Relaxed structures: MnTa on amorphous Al2O3

The learned potential PET-MAD made the oxide and the electrode by melting and quenching. DFT then relaxed the atoms toward forces of 0.1 eV/Å.

A periodic stack of oxide and electrode (Al58Mn40O87Ta40), relaxed in r2SCAN:
225
Lattice="10.5 0 0 0 10.5 0 0 0 27.3682" pbc="T T T"
O 8.676 2.599 0.298
O 8.863 5.95 0.31
Al 1.346 3.108 0.382
O 0.598 6.975 0.473
O 3.125 2.634 0.625
Al 4.474 1.458 0.738
O 6.269 6.812 0.658
Al 8.155 10.249 0.745
O 0.043 4.205 0.907
O 8.621 8.467 0.917
O 1.844 9.643 1.077
Al 4.862 5.913 1.269
O 0.841 1.607 1.386
O 3.208 6.445 1.543
Al 10.197 5.746 1.701
Al 7.15 7.911 1.7
O 6.519 9.497 1.714
Al 8.623 2.466 2.074
O 8.148 0.767 2.202
O 5.304 1.492 2.284
O 7.28 3.53 2.597
O 5.451 5.233 2.749
Al 1.778 9.619 2.806
Al 6.513 0.207 2.992
O 0.783 6.246 3.032
Al 0.733 1.44 3.143
O 9.062 5.542 3.122
Al 2.456 6.573 3.131
O 9.896 2.663 3.281
Al 7.332 5.25 3.264
O 7.132 7.176 3.298
Al 5.876 2.749 3.449
O 0.131 10.186 3.351
O 2.455 0.612 3.451
O 2.431 8.25 3.72
O 6.749 1.478 4.289
O 3.149 5.412 4.255
O 5.867 9.492 4.329
Al 4.954 5.16 4.477
Al 10.087 6.204 4.54
O 4.743 3.385 4.675
Al 6.483 7.856 4.783
O 1.064 2.048 4.936
Al 10.252 3.201 4.947
O 6.768 4.881 4.901
Al 10.212 9.698 5.01
O 0.085 7.921 5.099
Al 2.31 0.869 5.222
O 0.57 4.756 5.209
O 5.125 6.797 5.257
Al 1.932 8.352 5.513
O 8.837 0.049 5.71
Al 2.208 5.067 5.75
Al 4.981 10.236 5.741
O 3.931 1.164 5.834
Al 7.538 1.594 5.84
O 8.749 2.979 5.82
O 1.315 10.001 5.792
O 8.909 5.898 5.886
O 3.721 9.003 6.034
O 2.42 6.789 6.321
O 7.489 8.074 6.262
Al 7.774 4.481 6.391
Al 4.526 2.792 6.452
O 6.442 0.24 6.592
Al 4.095 7.377 6.555
O 6.412 2.868 6.719
O 2.99 3.822 6.714
Al 7.794 9.675 6.883
Al 8.515 6.842 7.373
O 4.919 7.419 8.026
O 8.268 10.156 8.459
Ta 2.362 3.096 8.719
Ta 6.638 3.035 8.807
Mn 7.904 5.226 9.066
Mn 5.934 6.232 9.09
Ta 9.796 3.627 9.312
Ta 4.343 1.303 9.539
Ta 4.816 8.733 9.578
Ta 9.889 9.957 9.615
Ta 6.848 10.388 10.032
Mn 0.844 1.698 10.072
Ta 9.702 6.872 10.109
Ta 4.386 4.239 10.171
Mn 7.357 7.671 10.217
Ta 2.226 10.12 10.364
Ta 1.448 4.825 10.729
Mn 7.038 4.261 10.922
Ta 8.607 1.632 11.006
Mn 5.312 6.369 11.109
Mn 5.869 2.226 11.291
Ta 3.122 7.6 11.374
Mn 9.163 4.593 11.52
Mn 0.795 8.357 11.585
Mn 4.381 0.126 11.949
Ta 2.824 2.242 11.966
Mn 0.01 2.554 11.958
Ta 8.873 9.192 12.025
Mn 0.495 0.332 12.215
Ta 5.927 8.753 12.3
Mn 3.227 5.019 12.357
Ta 7.576 6.441 12.36
Mn 6.946 0.554 12.802
Mn 10.073 6.704 12.764
Ta 5.346 4.247 12.958
Mn 2.517 10.007 13.084
Mn 4.843 6.702 13.285
Ta 7.813 3.068 13.374
Ta 0.66 4.237 13.372
Mn 5.156 1.787 13.468
Ta 1.927 6.679 13.56
Mn 9.35 0.891 13.695
Mn 8.751 5.159 14.215
Mn 3.031 3.507 14.279
Mn 3.611 8.327 14.262
Ta 0.424 8.967 14.311
Mn 7.907 9.457 14.28
Mn 8.787 7.574 14.643
Ta 1.208 1.633 14.732
Mn 3.488 1.136 14.805
Mn 6.702 5.493 14.9
Mn 6.098 7.535 14.896
Ta 5.296 10.036 14.889
Mn 0.089 6.194 15.337
Ta 3.987 5.623 15.372
Ta 7.362 1.321 15.635
Ta 5.289 3.055 15.626
Ta 9.71 3.359 15.706
Mn 1.658 4.574 15.793
Mn 2.386 9.768 15.979
Mn 1.971 7.277 16.081
Ta 9.735 0.102 16.279
Mn 7.475 3.865 16.372
Mn 8.772 6.032 16.623
Ta 4.479 8.126 16.812
Ta 7.503 8.503 16.759
Mn 10.255 8.146 17.095
Ta 2.904 3.051 17.22
Ta 4.229 0.515 17.351
Ta 6.116 5.646 17.452
Mn 0.388 2.594 17.579
Mn 3.25 5.905 17.704
Mn 8.734 1.819 17.84
Mn 6.736 0.117 17.864
Ta 1.386 0.466 17.878
Ta 0.704 5.375 18.039
Ta 2.035 8.25 18.194
Ta 6.158 2.545 18.398
Mn 8.883 7.255 18.428
Ta 8.663 4.182 18.593
Mn 4.302 4.467 18.773
Al 6.04 8.444 18.954
Ta 8.743 9.961 18.955
O 1.022 5.794 20.092
O 8.326 4.538 20.406
O 9.006 7.304 20.438
O 5.957 2.349 20.458
O 6.224 7.901 20.641
O 4.028 4.479 20.659
Al 6.455 0.541 20.77
Al 2.664 5.604 20.89
O 7.997 9.939 20.873
Al 10.299 6.429 21.237
Al 7.87 8.225 21.389
Al 5.215 3.519 21.558
O 3.357 7.169 21.578
O 4.77 9.989 21.567
Al 4.798 8.213 21.674
Al 8.226 4.334 22.108
O 0.601 7.642 22.261
O 6.324 4.671 22.493
O 1.936 5.264 22.524
O 6.504 0.922 22.57
O 9.65 5.35 22.57
O 4.313 2.491 22.741
O 8.597 2.817 22.71
Al 4.645 0.632 22.909
Al 2.13 6.996 23.072
O 5.753 7.677 23.096
O 8.381 7.929 23.076
O 2.677 0.742 23.41
Al 7.782 1.624 23.593
Al 2.695 2.517 23.631
Al 5.681 5.94 23.595
O 1.061 3.123 23.738
Al 0.476 4.893 23.761
Al 10.11 7.794 23.83
O 2.86 8.467 23.955
O 0.148 9.517 24.155
O 4.09 6.059 24.315
Al 1.862 9.931 24.281
Al 7.07 8.08 24.39
O 0.846 6.532 24.453
O 4.928 0.522 24.701
O 9.224 1.211 24.652
O 6.823 2.403 24.869
Al 10.374 2.52 24.936
O 6.825 6.314 24.949
O 7.463 9.77 24.867
Al 5.114 2.223 25.042
Al 4.025 7.64 25.049
O 3.6 3.103 25.075
O 9.892 4.184 25.319
Al 9.239 9.987 25.251
O 9.208 8.01 25.506
O 5.495 8.446 25.578
Al 5.909 10.127 25.935
O 1.923 10.226 26.032
O 0.836 2.083 26.35
O 7.362 4.229 26.604
Al 6.532 5.713 26.587
O 3.097 7.697 26.589
Al 7.165 2.43 26.674
Al 3.729 3.79 26.719
O 5.298 2.488 26.856
O 2.204 4.687 26.939
O 7.02 0.601 26.988
Al 9.145 4.289 26.973
O 9.68 10.328 26.995
O 4.85 5.114 27.068
Al 9.556 7.498 27.129
Al 2.982 9.388 27.149
Al 0.8 0.498 27.311
O 4.422 10.371 27.303
Al 2.168 6.388 27.364

A periodic stack of oxide and electrode (Al58Mn40O87Ta40), relaxed in r2SCAN:
225
Lattice="10.5 0 0 0 10.5 0 0 0 26.9607" pbc="T T T"
O 10.062 0.671 0.124
O 2.845 1.776 0.365
O 7.36 2.258 0.411
O 7.121 7.41 0.498
O 2.459 9.824 0.632
Al 8.45 0.932 0.904
Al 2.41 7.842 0.87
Al 0.572 9.872 0.922
O 0.594 3.142 0.971
O 4.277 7.979 1.144
O 5.325 3.453 1.187
Al 7.068 4.058 1.162
Al 1.74 4.67 1.331
O 0.822 8.255 1.743
Al 2.633 0.815 1.788
O 2.448 6.31 1.837
O 0.103 5.307 1.906
Al 9.963 3.678 2.193
O 6.782 5.536 2.287
Al 7.361 7.195 2.277
O 8.241 3.671 2.408
O 1.054 0.429 2.461
O 8.786 0.581 2.558
Al 4.368 3.271 2.639
O 2.824 4.074 2.657
Al 0.243 6.875 2.683
Al 4.544 8.162 2.872
O 3.825 1.559 2.99
O 8.99 7.317 2.986
O 6.291 8.458 3.064
Al 10.192 0.974 3.494
Al 2.797 5.604 3.607
O 10.332 2.756 3.655
Al 7.323 4.594 3.849
O 3.829 9.497 3.827
O 4.229 6.695 3.868
O 5.372 3.9 3.993
O 1.291 6.404 4.095
Al 4.264 0.659 4.437
O 9.173 5.19 4.564
Al 6.543 9.377 4.645
O 7.011 6.281 4.701
O 6.037 0.6 4.778
Al 8.691 6.937 4.776
O 7.752 3.177 5.026
Al 9.511 3.549 5.042
O 10.126 0.374 5.17
O 2.898 4.411 5.246
Al 5.422 6.764 5.203
O 8.04 8.762 5.168
Al 4.61 4.089 5.629
O 10.126 7.675 5.582
O 5.32 8.473 5.655
Al 3.603 9.081 5.709
Al 1.177 6.905 5.788
Al 9.559 9.331 5.817
Al 6.803 1.944 5.865
O 3.462 0.341 6.011
O 2.461 7.955 6.127
O 0.117 2.962 6.266
O 5.117 5.596 6.44
O 5.343 2.759 6.508
Al 1.664 3.869 6.523
O 8.033 1.174 6.856
O 1.051 5.526 6.88
Al 9.929 1.215 7.046
O 2.785 2.838 7.494
O 9.885 9.766 7.453
Al 2.954 0.977 7.877
Ta 5.831 6.369 8.299
Mn 7.405 0.573 8.615
Ta 4.705 3.134 8.623
Ta 0.901 5.846 8.899
Ta 10.328 8.624 9.046
Mn 2.11 3.684 9.265
Mn 6.683 8.861 9.451
Ta 0.399 1.63 9.658
Ta 8.588 6.077 9.703
Ta 4.243 8.502 9.784
Mn 2.097 10.106 9.82
Ta 5.238 0.796 9.943
Ta 7.854 2.782 9.914
Mn 6.1 4.702 9.891
Ta 3.643 5.612 9.979
Mn 8.388 0.426 10.423
Mn 1.945 7.844 10.536
Mn 8.473 8.652 10.548
Mn 10.46 4.222 10.604
Ta 6.207 6.893 11.084
Ta 2.753 2.617 11.214
Mn 10.366 6.818 11.167
Mn 5.496 3.05 11.253
Ta 0.297 9.883 11.54
Mn 1.8 5.268 11.65
Ta 6.135 9.507 12.04
Ta 7.759 4.556 12.127
Ta 3.178 10.194 12.07
Ta 9.854 2.467 12.211
Mn 7.314 1.754 12.349
Ta 3.695 7.522 12.39
Mn 5.136 1.198 12.601
Ta 4.532 4.872 12.599
Ta 8.648 7.531 12.738
Mn 8.467 10.334 12.671
Mn 1.049 7.585 12.869
Ta 10.265 5.099 13.52
Mn 2.074 3.881 13.596
Ta 1.438 1.27 13.688
Mn 3.898 2.611 13.799
Mn 6.021 3.224 13.987
Mn 2.565 6.087 14.113
Ta 6.009 7.155 14.082
Mn 7.605 9.295 14.346
Ta 10.31 9.365 14.342
Mn 4.935 9.489 14.268
Mn 8.314 3.088 14.41
Mn 9.161 1.057 14.458
Mn 7.321 5.198 14.501
Mn 3.609 0.763 14.852
Ta 2.437 8.898 14.893
Ta 6.552 0.98 14.999
Mn 0.141 2.913 15.068
Mn 0.544 6.905 15.063
Ta 4.35 4.844 15.545
Ta 8.686 7.277 15.59
Mn 1.328 4.801 15.748
Mn 2.401 2.753 15.763
Mn 4.248 7.508 15.879
Mn 4.631 2.324 16.446
Mn 6.771 3.458 16.392
Ta 9.107 4.593 16.398
Mn 6.461 8.592 16.361
Ta 0.911 0.632 16.454
Mn 8.91 2.048 16.716
Mn 2.336 6.733 16.698
Ta 8.612 10.066 16.701
Mn 0.236 8.569 16.835
Ta 4.62 10.137 16.907
Ta 6.634 6.047 16.983
Mn 2.856 4.39 17.429
Ta 6.68 1.555 17.94
Ta 0.511 3.241 17.909
Ta 0.205 6.368 17.869
Ta 2.225 8.939 17.901
Ta 3.031 1.774 18.118
Ta 4.47 7.17 18.144
Mn 8.485 7.417 18.102
Ta 5.08 4.075 18.384
Mn 6.486 8.788 18.378
Al 4.251 9.757 19.459
O 7.989 8.499 19.804
O 8.001 0.721 19.932
O 5.714 1.986 19.886
O 0.233 3.17 19.966
O 2.527 9.524 19.995
Al 9.409 1.918 20.17
O 2.919 2.043 20.323
O 10.458 0.505 20.353
Al 9.091 9.749 20.474
O 4.905 4.361 20.555
Al 7.959 6.852 20.632
Al 6.499 0.726 20.848
Al 4.458 2.663 20.905
O 5.256 9.957 20.943
Al 1.633 3.016 21.034
Al 1.177 9.928 20.974
O 6.069 6.968 21.126
O 10.475 8.654 21.195
O 7.737 5.008 21.276
Al 6.023 5.277 21.529
Al 5.159 8.351 21.719
O 8.953 2.391 21.928
O 2.354 4.409 21.876
O 8.612 10.01 22.21
O 6.628 1.481 22.388
Al 8.723 4.079 22.387
O 8.454 7.32 22.35
O 1.127 2.469 22.673
O 4.375 2.702 22.679
O 1.531 10.266 22.718
O 3.672 8.338 22.757
Al 9.692 8.544 22.811
Al 3.809 4.37 22.934
O 10.184 4.864 23.088
Al 8.267 1 23.156
O 5.416 5.094 23.19
O 6.052 8.752 23.191
Al 1.256 4.108 23.442
Al 2.163 8.826 23.537
Al 0.914 1.119 23.748
Al 7.43 7.847 23.704
Al 5.574 1.786 23.81
O 0.685 7.897 23.794
O 7.999 4.103 24.061
O 2.728 4.898 24.224
Al 4.602 9.205 24.189
O 4.513 0.48 24.339
O 9.763 0.723 24.264
O 8.753 8.728 24.497
O 7.096 0.892 24.627
Al 9.565 4.602 24.796
Al 6.396 4.775 24.82
O 7.066 6.531 24.784
O 2.966 9.264 25.036
O 0.465 3.595 25.114
O 1.89 1.368 25.181
O 5.561 3.136 25.156
Al 0.43 7.467 25.509
O 9.677 6.167 25.73
O 5.58 8.816 25.669
Al 9.338 10.086 25.672
Al 3.091 5.581 25.812
Al 6.401 10.377 25.9
Al 3.257 0.407 25.971
O 4.761 6.044 26.002
O 1.994 6.97 26.24
Al 7.993 6.442 26.267
O 0.053 8.93 26.349
Al 1.508 2.717 26.431
O 7.409 4.806 26.541
O 5.076 0.711 26.764
Al 5.662 2.36 26.786
O 2.479 4.284 26.757
Al 5.402 7.481 26.787
O 7.865 10.102 26.797

A periodic stack of oxide and electrode (Al58Mn40O87Ta40), relaxed in r2SCAN:
225
Lattice="10.5 0 0 0 10.5 0 0 0 27.5919" pbc="T T T"
O 8.696 8.236 0.026
O 0.375 10.299 0.201
O 6.107 7.307 0.412
O 6.351 10.413 0.434
O 8.532 1.631 0.547
Al 6.951 5.803 0.706
Al 7.008 8.768 0.744
Al 9.845 7.064 0.839
Al 10.019 0.919 1.141
Al 4.023 6.036 1.255
Al 2.602 1.288 1.543
O 5.561 5.017 1.543
Al 2.302 8.552 1.54
O 8.435 6.272 1.674
O 0.847 7.442 1.8
Al 7.406 0.797 1.859
O 0.88 1.629 2.096
O 3.455 2.636 2.091
O 2.696 5.236 2.136
O 3.743 7.619 2.212
O 2.64 10.148 2.341
O 6.498 2.153 2.432
O 7.226 9.424 2.421
O 9.139 0.59 2.693
Al 5.949 3.731 2.833
Al 1.432 6.084 3.084
Al 3.006 3.799 3.237
O 10.299 5.401 3.418
Al 8.589 5.837 3.366
Al 10.491 1.172 3.656
O 7.368 4.548 3.716
O 4.605 4.233 3.943
Al 2.6 0.046 4.105
Al 3.966 7.755 4.088
Al 7.203 8.805 4.052
O 2.129 7.295 4.236
O 8.4 7.436 4.166
O 1.857 4.562 4.351
O 5.778 7.798 4.385
O 2.886 1.694 4.551
O 10.157 2.591 4.595
O 0.881 10.363 4.578
Al 0.197 4.273 4.87
O 3.738 9.428 4.857
O 7.239 10.028 5.397
O 5.587 2.146 5.488
Al 7.518 4.281 5.514
Al 4.496 4.894 5.569
O 9.063 5.245 5.584
O 4.067 6.632 5.667
Al 8.982 7.026 5.812
Al 3.922 2.095 5.885
O 0.007 7.884 5.879
Al 6.933 1.254 6.035
Al 1.757 7.261 5.977
O 8.034 2.696 6.099
O 6.16 5.28 6.108
Al 5.829 7.133 6.104
Al 0.323 9.655 6.219
O 9.708 0.525 6.438
Al 9.776 2.305 6.411
O 3.512 3.755 6.466
O 0.561 3.644 6.615
O 7.528 7.574 6.654
Al 3.84 9.578 6.678
O 2.151 8.869 6.775
O 3.719 0.798 7.114
O 1.771 6.02 7.167
O 5.309 8.641 7.178
Al 7.211 9.33 7.245
Al 2.078 4.302 7.438
O 6.856 0.56 7.67
Ta 9.673 0.391 8.62
Mn 0.3 2.909 8.58
Ta 1.46 8.833 8.86
Ta 9.195 8.136 9.063
Ta 3.795 1.137 9.187
Mn 1.306 6.272 9.192
Mn 6.675 1.213 9.501
Ta 4.699 8.931 9.552
Mn 2.808 3.415 9.679
Mn 9.779 5.633 9.666
Ta 9.145 3.211 10.046
Mn 5.4 2.882 10.086
Ta 4.096 5.423 10.25
Ta 1.131 1.682 10.385
Ta 7.494 5.967 10.591
Mn 0.404 9.817 10.708
Mn 8.424 0.817 10.797
Mn 3.001 9.952 10.919
Ta 1.363 4.669 11.204
Ta 2.377 7.516 11.232
Ta 7.678 8.991 11.301
Ta 10.081 7.321 11.454
Ta 5.471 0.444 11.595
Ta 7.175 3.064 11.797
Ta 5.146 7.591 11.833
Ta 3.913 3.008 12.065
Mn 5.563 4.935 12.298
Mn 9.888 2.103 12.531
Mn 9.859 10.224 12.453
Ta 9.449 4.722 12.812
Mn 7.463 6.795 12.845
Ta 1.895 1.136 12.925
Mn 3.478 5.681 12.88
Mn 1.167 9.162 13.236
Mn 3.566 9.722 13.209
Ta 7.776 0.703 13.401
Mn 1.967 4.18 13.64
Ta 0.979 6.48 13.7
Mn 3.35 7.743 13.844
Mn 7.224 4.819 13.865
Mn 6.138 2.764 13.995
Ta 6.034 9.1 13.973
Ta 9.022 8.274 14.128
Mn 0.581 2.603 14.344
Mn 4.555 4.197 14.547
Ta 4.556 1.027 14.741
Ta 5.505 6.498 14.819
Ta 10.184 0.288 15.103
Mn 2.181 0.528 15.195
Ta 8.829 3.018 15.316
Mn 8.723 5.861 15.358
Mn 1.225 8.479 15.454
Mn 0.292 4.657 15.603
Mn 7.838 9.883 15.715
Mn 7.095 1.439 15.8
Ta 2.721 3.108 15.763
Ta 2.774 6.114 15.834
Ta 3.751 8.973 16.029
Mn 6.724 4.203 16.065
Mn 0.185 6.868 16.315
Mn 6.591 8.23 16.428
Mn 5.196 2.602 16.689
Mn 7.231 6.144 17.027
Ta 0.666 2.176 17.134
Mn 4.575 4.905 17.063
Mn 0.897 9.884 17.097
Ta 9.166 8.588 17.276
Ta 5.968 10.347 17.441
Ta 3.199 0.777 17.516
Mn 9.002 3.842 17.7
Ta 4.887 7.231 17.846
Ta 9.013 0.783 17.897
Mn 7.263 2.456 17.865
Ta 1.311 4.832 17.901
Mn 3.444 3.274 18.224
Ta 2.022 7.949 18.27
Ta 9.331 5.983 18.466
Mn 5.311 1.9 18.76
Ta 6.317 4.581 18.8
Mn 3.214 5.919 18.927
O 9.356 0.706 19.895
Al 8.446 9.588 20.165
Al 8.053 1.909 20.342
O 2.209 8.92 20.271
O 9.381 5.918 20.529
O 6.695 5.617 20.6
O 10.067 8.893 20.661
O 4.661 0.997 20.928
O 3.304 6.015 20.861
O 7.232 0.222 20.977
O 5.11 8.407 20.986
Al 0.905 9.95 21.033
O 1.328 1.286 21.077
O 6.961 3.19 21.128
Al 3.346 7.806 21.067
O 9.322 3.065 21.182
Al 8.214 4.569 21.176
Al 5.305 2.717 21.383
O 3.519 3.222 21.446
Al 6.402 7.181 21.351
Al 9.531 7.439 21.449
O 7.874 8.113 21.353
Al 3.03 1.516 21.461
Al 5.675 10.101 21.491
Al 0.356 2.659 21.866
Al 2.82 4.744 21.979
O 1.061 4.369 22.206
O 3.006 7.72 22.825
O 0.901 9.739 22.805
O 8.533 5.22 22.873
O 0.103 7.086 22.863
O 3.051 0.98 23.144
O 6.024 6.821 23.071
O 5.413 2.47 23.156
Al 10.352 5.366 23.182
O 5.44 10.089 23.224
O 0.428 2.084 23.541
O 3.806 5.055 23.485
Al 4.277 6.799 23.685
Al 1.525 0.506 23.938
Al 1.287 8.217 23.899
Al 4.612 1.093 24.042
Al 7.263 5.852 24.042
Al 4.914 3.781 24.28
O 6.214 4.747 24.786
O 0.127 4.793 24.809
Al 5.729 9.229 24.781
O 2.149 9.532 24.919
O 3.943 2.564 25.114
O 1.97 6.853 25.142
O 4.593 7.824 25.128
Al 0.345 2.909 25.181
O 7.333 8.915 25.215
O 8.448 6.421 25.273
O 10.394 8.672 25.395
O 4.983 0.147 25.544
O 1.318 1.312 25.637
Al 8.75 8.164 25.788
O 9.265 3.151 25.974
Al 9.235 5.018 26.151
Al 3.185 7.654 26.201
Al 2.717 2.256 26.289
O 1.712 3.707 26.334
Al 1.569 5.508 26.309
Al 1.102 9.656 26.378
O 6.23 2.369 26.733
Al 7.834 2.836 27.036
Al 5.299 0.976 27.074
O 10.481 5.905 27.183
O 3.198 6.147 27.221
O 7.851 4.642 27.316
O 2.424 8.739 27.369
O 3.458 1.233 27.526

A periodic stack of oxide and electrode (Al58Mn40O87Ta40), relaxed in r2SCAN:
225
Lattice="10.5 0 0 0 10.5 0 0 0 27.0595" pbc="T T T"
O 8.012 10.473 0.241
Al 4.55 4.933 0.379
O 7.76 2.406 0.589
O 5.006 3.146 0.61
Al 7.354 6.791 0.602
O 5.583 6.29 0.709
O 2.905 5.109 1.003
O 3.434 8.238 1.029
O 4.216 0.455 1.131
O 0.342 6.232 1.231
Al 0.36 1.962 1.326
Al 1.835 7.337 1.268
Al 2.581 9.936 1.282
O 1.103 3.515 1.37
O 6.697 8.35 1.528
Al 6.482 2.961 1.647
Al 8.052 0.794 1.791
O 1.787 1 1.875
Al 5.008 7.745 1.876
O 1.218 8.916 2.11
O 8.171 6.629 2.226
O 9.545 1.64 2.409
Al 1.772 4.815 2.447
O 6.466 1.355 2.491
Al 5.024 0.394 2.749
O 6.489 4.31 2.665
Al 9.79 6.136 2.651
O 2.251 6.544 2.88
Al 7.928 8.358 2.9
O 8.529 10.02 2.958
O 4.868 9.178 3.075
Al 2.336 1.939 3.288
O 2.786 3.668 3.447
O 4.9 6.667 3.451
O 0.226 4.945 3.558
O 3.873 1.23 3.798
O 9.682 7.556 3.804
Al 0.576 8.707 3.83
Al 6.111 5.394 3.931
Al 9.69 0.794 3.991
O 0.96 1.564 4.329
Al 3.173 7.007 4.371
O 7.217 8.169 4.544
Al 5.534 8.753 4.697
O 1.96 8.293 4.778
O 10.215 9.848 4.93
O 5.719 0.004 5.078
O 8.527 1.702 5.053
Al 3.503 4.105 5.055
O 5.203 4.49 5.205
O 7.369 5.733 5.244
Al 0.699 5.042 5.272
O 2.472 5.522 5.316
Al 8.556 7.106 5.398
Al 4.229 1.134 5.603
O 4.184 8.077 5.601
Al 7.012 0.997 5.822
O 3.114 2.636 5.904
Al 1.534 1.778 6.027
O 10.14 6.216 6.001
O 0.397 3.494 6.096
O 2.775 0.245 6.222
Al 2.653 8.946 6.337
Al 9.344 2.616 6.435
O 5.583 1.85 6.61
Al 6.503 4.716 6.561
O 7.827 3.505 6.782
Al 9.849 9.811 6.75
O 8.025 10.461 6.82
O 0.079 1.11 6.861
O 8.885 8.05 6.967
O 0.903 8.727 7.143
Al 10.489 7.119 7.535
Ta 4.945 2.518 8.524
Mn 0.111 4.314 8.617
Ta 7.824 0.309 8.783
Ta 7.804 3.064 8.819
Mn 5.204 5 8.76
Mn 2.199 8.23 8.791
Ta 0.012 1.762 8.901
Ta 7.99 8.048 8.968
Ta 2.829 0.522 9.32
Ta 4.85 9.048 9.343
Mn 3.46 6.628 9.745
Mn 5.896 6.849 9.709
Ta 2.526 3.807 9.939
Ta 8.204 5.488 9.901
Ta 0.676 6.35 10.094
Ta 10.237 9.673 10.051
Mn 6.027 1.396 10.366
Mn 10.138 3.722 10.485
Mn 3.992 1.729 11.094
Ta 5.303 4.259 11.059
Ta 2.3 8.784 11.081
Ta 8.72 1.444 11.22
Mn 9.327 7.715 11.218
Ta 1.352 1.419 11.423
Ta 7.149 9.512 11.403
Mn 4.458 9.983 11.548
Mn 7.707 3.77 11.638
Mn 4.643 7.655 11.655
Mn 2.858 6.036 11.843
Mn 1.253 4.596 11.989
Ta 6.779 6.648 12.148
Ta 9.236 5.437 12.679
Ta 10.095 10.115 12.863
Ta 0.741 7.341 12.963
Ta 5.698 1.564 13.141
Ta 10.427 2.939 13.188
Ta 3.156 3.328 13.228
Mn 8.577 8.181 13.376
Mn 8.194 2.2 13.569
Mn 3.153 8.164 13.619
Mn 7.635 0.146 13.672
Ta 3.289 0.157 13.689
Ta 6.556 4.246 13.856
Ta 5.714 8.784 13.922
Ta 4.404 6.038 13.963
Mn 1.339 1.213 14.169
Mn 1.175 5.089 14.272
Mn 7.381 6.616 14.673
Mn 9.901 6.702 15.199
Mn 2.15 6.982 15.216
Ta 0.774 9.193 15.271
Ta 9.735 1.223 15.441
Ta 9.201 4.292 15.417
Mn 3.506 1.782 15.549
Mn 1.283 3.142 15.473
Mn 7.282 2.391 15.625
Mn 5.139 3.274 15.683
Ta 8.252 9.06 15.65
Mn 3.215 4.514 15.799
Mn 3.563 9.157 16.004
Ta 5.657 0.171 16.053
Mn 5.779 5.593 16.249
Mn 5.852 7.995 16.467
Mn 1.523 0.785 16.645
Mn 3.774 6.973 16.732
Mn 7.873 6.479 16.784
Ta 1.159 5.379 16.993
Mn 10.011 7.887 17.111
Mn 7.886 1.007 17.239
Mn 2.619 2.749 17.458
Ta 10.387 2.919 17.622
Ta 7.195 3.827 17.556
Mn 5.221 2.09 17.68
Ta 1.809 8.248 17.736
Ta 4.212 4.675 17.905
Mn 9.267 5.336 17.903
Ta 10.082 10.281 17.909
Ta 3.413 0.373 18.075
Ta 7.363 8.987 18.248
Mn 6.657 0.949 18.858
O 9.243 5.987 19.64
Al 9.716 7.69 19.579
O 10.266 0.338 19.968
O 2.821 0.27 20.111
O 8.15 8.4 20.287
Al 1.226 9.889 20.348
O 7.447 1.548 20.526
O 0.821 8.106 20.5
Al 8.854 4.603 20.585
Al 9.19 1.434 20.804
O 9.89 3.106 20.831
O 7.123 4.272 20.83
Al 3.376 1.648 21.041
O 4.711 2.817 21.04
O 5.879 7.085 21.228
Al 6.424 2.749 21.338
O 0.633 5.579 21.396
O 2.334 3.015 21.502
Al 0.833 3.856 21.632
Al 1.744 6.956 21.665
Al 7.072 8.343 21.735
O 3.161 5.697 21.804
O 3.224 8.157 21.839
Al 3.841 4.067 22.042
Al 6.921 5.744 22.079
O 8.691 5.464 22.198
O 1.322 10.235 22.177
Al 4.439 6.858 22.274
O 6.703 9.841 22.44
O 9.194 0.858 22.542
O 3.83 0.735 22.589
O 5.423 4.946 22.624
Al 2.967 9.679 22.658
O 6.397 2.018 23.042
Al 10.193 5.818 23.126
Al 7.512 0.61 23.226
O 7.238 7.283 23.226
O 0.328 4.107 23.287
O 0.908 7.231 23.327
Al 0.19 0.372 23.383
Al 4.728 1.778 23.747
O 4.014 3.372 23.716
O 4.67 6.791 24.082
O 2.906 9.096 24.318
O 0.78 1.746 24.36
Al 4.826 4.948 24.429
Al 0.041 3.328 24.783
O 9.5 5.842 24.781
Al 6.309 7.277 24.762
Al 1.288 8.266 24.773
O 0.394 9.83 24.794
O 7.793 0.399 24.96
O 6.507 5.296 25.102
O 8.804 3.126 25.233
O 4.562 0.998 25.365
Al 8.171 4.835 25.461
O 5.551 9.013 25.514
Al 3.958 9.745 25.584
Al 1.225 0.806 25.847
O 3.814 4.695 25.868
O 0.741 4.441 25.984
O 7.537 7.759 26.072
Al 7.201 9.516 26.1
Al 8.502 1.546 26.277
O 1.107 7.355 26.277
O 2.455 2.25 26.485
Al 10.354 5.995 26.471
O 2.425 10.15 26.546
O 10.313 1.394 26.79
Al 2.174 3.979 26.849
Al 4.084 1.759 26.959
O 8.576 5.534 27.03
